Relaxed structures: Fm-3m Na2S(110) on C2/m Lu2Si2O7(010)

3 cells of Na2S(110) on 3 of Lu2Si2O7(010), with [1-10] along [001]; the film is strained by +3.3% and +0.5% in the plane and −1.0% along its normal. The learned potential PET-MAD placed the film on the substrate, for up to three pairs of terminations. DFT then relaxed up to 6 Å on each side of the interface, with the rest of the substrate held and the rest of the film rigid, and the same atoms of each slab alone.

The interface (30 Lu, 48 Na, 105 O, 24 S and 30 Si atoms), relaxed in r2SCAN+rVV10:
237
Lattice="4.6994 0 0 0.4733 19.6547 0 0 0 51.84" pbc="T T F"
O 0.819 1.763 6.609
Lu 3.992 3.27 6.604
O 2.48 4.79 6.608
O 4.11 8.315 6.609
Lu 2.583 9.822 6.604
O 1.071 11.341 6.608
O 2.701 14.867 6.609
Lu 1.174 16.373 6.604
O 4.362 17.893 6.608
O 2.35 -0.002 7.992
Si 1.604 1.431 7.97
Si 1.688 5.116 7.968
O 0.942 6.55 7.992
Si 0.195 7.983 7.97
Si 4.979 11.668 7.968
O 4.232 13.101 7.992
Si 3.486 14.534 7.97
Si 3.571 18.219 7.968
O 2.877 2.465 8.135
O 0.416 4.083 8.13
O 1.468 9.016 8.135
O 3.707 10.634 8.13
O 4.759 15.568 8.135
O 2.298 17.186 8.13
O 0.687 1.53 9.336
O 2.605 5.016 9.337
O 3.977 8.082 9.336
O 1.196 11.568 9.337
O 2.568 14.633 9.336
O 4.487 18.119 9.337
Lu 3.998 3.276 9.818
Lu 2.589 9.828 9.818
Lu 1.181 16.379 9.818
Lu 4.698 0 10.725
Lu 3.289 6.551 10.725
Lu 1.88 13.103 10.725
O 3.292 1.712 11.142
O 4.698 4.839 11.143
O 1.883 8.264 11.142
O 3.289 11.391 11.143
O 0.475 14.816 11.142
O 1.88 17.942 11.143
O 1.165 0.741 12.477
Si 2.373 1.823 12.477
O 1.645 3.276 12.477
Si 0.917 4.728 12.477
O 2.125 5.811 12.477
O 4.456 7.292 12.477
Si 0.964 8.375 12.477
O 0.237 9.827 12.477
Si 4.208 11.28 12.477
O 0.716 12.362 12.477
O 3.047 13.844 12.477
Si 4.255 14.927 12.477
O 3.527 16.379 12.477
Si 2.8 17.831 12.477
O 4.007 18.914 12.477
O 3.3 1.722 13.816
O 4.69 4.83 13.816
O 1.892 8.273 13.816
O 3.281 11.382 13.816
O 0.483 14.825 13.816
O 1.872 17.933 13.816
Lu 0 0 14.161
Lu 3.291 6.552 14.161
Lu 1.882 13.103 14.161
Lu 3.995 3.276 15.161
Lu 2.586 9.827 15.161
Lu 1.178 16.379 15.161
O 0.695 1.554 15.506
O 2.596 4.997 15.506
O 3.985 8.106 15.506
O 1.187 11.549 15.506
O 2.577 14.657 15.506
O 4.478 18.1 15.506
O 2.35 0 16.845
Si 1.622 1.452 16.845
O 2.829 2.535 16.845
O 0.461 4.017 16.845
Si 1.669 5.099 16.845
O 0.941 6.552 16.845
Si 0.213 8.004 16.845
O 1.421 9.086 16.845
O 3.752 10.568 16.845
Si 4.959 11.651 16.845
O 4.232 13.103 16.845
Si 3.504 14.555 16.845
O 4.712 15.638 16.845
O 2.343 17.12 16.845
Si 3.551 18.203 16.845
O 0.695 1.554 18.184
O 2.596 4.997 18.184
O 3.985 8.106 18.184
O 1.187 11.549 18.184
O 2.577 14.657 18.184
O 4.478 18.1 18.184
Lu 3.995 3.276 18.529
Lu 2.586 9.827 18.529
Lu 1.178 16.379 18.529
Lu 0 0 19.529
Lu 3.291 6.552 19.529
Lu 1.882 13.103 19.529
O 3.3 1.722 19.873
O 4.69 4.83 19.873
O 1.892 8.273 19.873
O 3.281 11.382 19.873
O 0.483 14.825 19.873
O 1.872 17.933 19.873
O 1.165 0.741 21.212
Si 2.373 1.823 21.212
O 1.645 3.276 21.212
Si 0.917 4.728 21.212
O 2.125 5.811 21.212
O 4.456 7.292 21.212
Si 0.964 8.375 21.212
O 0.237 9.827 21.212
Si 4.208 11.28 21.212
O 0.716 12.362 21.212
O 3.047 13.844 21.212
Si 4.255 14.927 21.212
O 3.527 16.379 21.212
Si 2.8 17.831 21.212
O 4.007 18.914 21.212
O 3.316 1.73 22.543
O 4.697 4.848 22.547
O 1.884 8.255 22.547
O 3.266 11.373 22.544
O 0.484 14.807 22.541
O 1.871 17.95 22.541
Lu 0.004 0.008 22.924
Lu 3.29 6.551 22.91
Lu 1.877 13.094 22.924
Lu 1.178 16.378 23.838
Lu 4.043 3.285 23.87
Lu 2.54 9.818 23.871
O 0.737 1.566 24.276
O 2.683 5.067 24.349
O 3.898 8.035 24.348
O 1.145 11.536 24.278
O 2.528 14.66 24.289
O 4.526 18.096 24.29
O 2.96 2.486 25.549
O 0.539 4.069 25.51
O 1.343 9.032 25.509
O 4.742 15.579 25.505
O 2.311 17.177 25.506
O 2.414 0.004 25.555
Si 1.696 1.449 25.607
O 3.622 10.615 25.55
Si 4.886 11.652 25.608
O 4.168 13.097 25.556
Si 3.476 14.554 25.621
Si 3.578 18.201 25.622
Si 1.76 5.144 25.699
Si 4.821 7.957 25.697
O 0.941 6.551 25.796
O 0.924 1.673 27.009
O 0.958 11.427 27.011
O 2.723 14.826 27.028
O 4.33 17.928 27.03
Lu 4.18 3.289 27.096
O 2.587 4.821 27.056
O 3.993 8.279 27.053
Lu 2.4 9.809 27.096
Lu 1.176 16.377 27.067
Na 1.931 1.557 29.098
Na 4.648 11.526 29.101
Na 2.435 5.082 29.291
Na 4.134 7.994 29.284
Na 3.358 14.705 29.254
Na 3.688 18.03 29.258
S 4.63 3.402 29.661
S 1.943 9.678 29.659
S 1.173 16.368 29.657
S 2.906 0.022 31.574
S 3.664 13.057 31.573
Na 0.488 1.655 31.719
S 3.283 6.539 31.683
Na 1.384 11.422 31.72
Na 1.213 14.661 31.741
Na 1.131 18.072 31.743
Na 0.762 4.925 31.789
Na 1.106 8.155 31.786
Na 3.173 1.639 33.966
S 0.855 3.263 33.965
Na 3.238 4.887 33.965
Na 3.331 8.19 33.966
S 1.013 9.814 33.965
Na 3.396 11.438 33.965
Na 3.489 14.742 33.966
S 1.171 16.366 33.965
Na 3.553 17.99 33.965
Na 0.809 1.611 36.231
Na 0.902 4.915 36.232
S 3.284 6.538 36.231
Na 0.967 8.162 36.231
Na 1.06 11.466 36.232
S 3.442 13.09 36.231
Na 1.125 14.714 36.231
Na 1.218 18.018 36.232
S 3.599 19.642 36.231
Na 3.173 1.639 38.498
S 0.855 3.263 38.498
Na 3.238 4.887 38.497
Na 3.331 8.19 38.498
S 1.013 9.814 38.498
Na 3.396 11.438 38.497
Na 3.489 14.742 38.498
S 1.171 16.366 38.498
Na 3.553 17.99 38.497
Na 0.809 1.611 40.763
Na 0.902 4.915 40.764
S 3.284 6.538 40.764
Na 0.967 8.162 40.763
Na 1.06 11.466 40.764
S 3.442 13.09 40.764
Na 1.125 14.714 40.763
Na 1.218 18.018 40.764
S 3.599 19.642 40.764
Na 3.169 1.633 43.013
Na 3.241 4.893 43.011
Na 3.327 8.184 43.013
Na 3.399 11.444 43.011
Na 3.485 14.736 43.013
Na 3.557 17.996 43.011
S 0.855 3.264 43.092
S 1.013 9.816 43.092
S 1.171 16.367 43.092
Na 0.791 1.466 45.231
Na 0.927 5.058 45.232
S 3.288 6.538 45.213
Na 0.949 8.018 45.231
Na 1.085 11.61 45.232
S 3.446 13.089 45.213
Na 1.106 14.569 45.231
Na 1.243 18.162 45.232
S 3.604 19.641 45.213

The strained slab of Fm-3m Na2S(110) alone (48 Na and 24 S atoms), relaxed in r2SCAN+rVV10:
72
Lattice="4.6994 0 0 0.4733 19.6547 0 0 0 28.8" pbc="T T F"
Na 3.197 1.777 6.532
Na 3.219 4.737 6.535
Na 3.354 8.329 6.532
Na 3.376 11.288 6.535
Na 3.512 14.88 6.532
Na 3.534 17.84 6.535
S 0.858 3.257 6.552
S 1.016 9.808 6.552
S 1.174 16.36 6.552
S 3.283 6.535 8.674
S 3.441 13.087 8.674
S 3.599 19.638 8.674
Na 0.813 1.612 8.754
Na 0.898 4.904 8.752
Na 0.971 8.164 8.754
Na 1.055 11.456 8.752
Na 1.129 14.715 8.754
Na 1.213 18.007 8.752
Na 3.171 1.634 11.001
S 0.854 3.258 11.001
Na 3.236 4.882 11.001
Na 3.329 8.186 11.001
S 1.012 9.81 11.001
Na 3.394 11.434 11.001
Na 3.487 14.737 11.001
S 1.169 16.361 11.001
Na 3.552 17.985 11.001
Na 0.808 1.606 13.267
Na 0.901 4.91 13.267
S 3.282 6.534 13.267
Na 0.966 8.158 13.267
Na 1.059 11.461 13.267
S 3.44 13.085 13.267
Na 1.123 14.709 13.267
Na 1.216 18.013 13.267
S 3.598 19.637 13.267
Na 3.171 1.634 15.533
S 0.854 3.258 15.533
Na 3.236 4.882 15.533
Na 3.329 8.186 15.533
S 1.012 9.81 15.533
Na 3.394 11.434 15.533
Na 3.487 14.737 15.533
S 1.169 16.361 15.533
Na 3.552 17.985 15.533
Na 0.808 1.606 17.799
Na 0.901 4.91 17.799
S 3.282 6.534 17.799
Na 0.966 8.158 17.799
Na 1.059 11.461 17.799
S 3.44 13.085 17.799
Na 1.123 14.709 17.799
Na 1.216 18.013 17.799
S 3.598 19.637 17.799
Na 3.168 1.628 20.048
Na 3.24 4.888 20.046
Na 3.325 8.179 20.048
Na 3.398 11.44 20.046
Na 3.483 14.731 20.048
Na 3.555 17.991 20.046
S 0.854 3.26 20.128
S 1.011 9.811 20.128
S 1.169 16.363 20.128
S 3.287 6.533 22.249
S 3.444 13.085 22.249
S 3.602 19.636 22.249
Na 0.789 1.462 22.266
Na 0.925 5.054 22.268
Na 0.947 8.013 22.266
Na 1.083 11.605 22.268
Na 1.105 14.565 22.266
Na 1.241 18.157 22.268
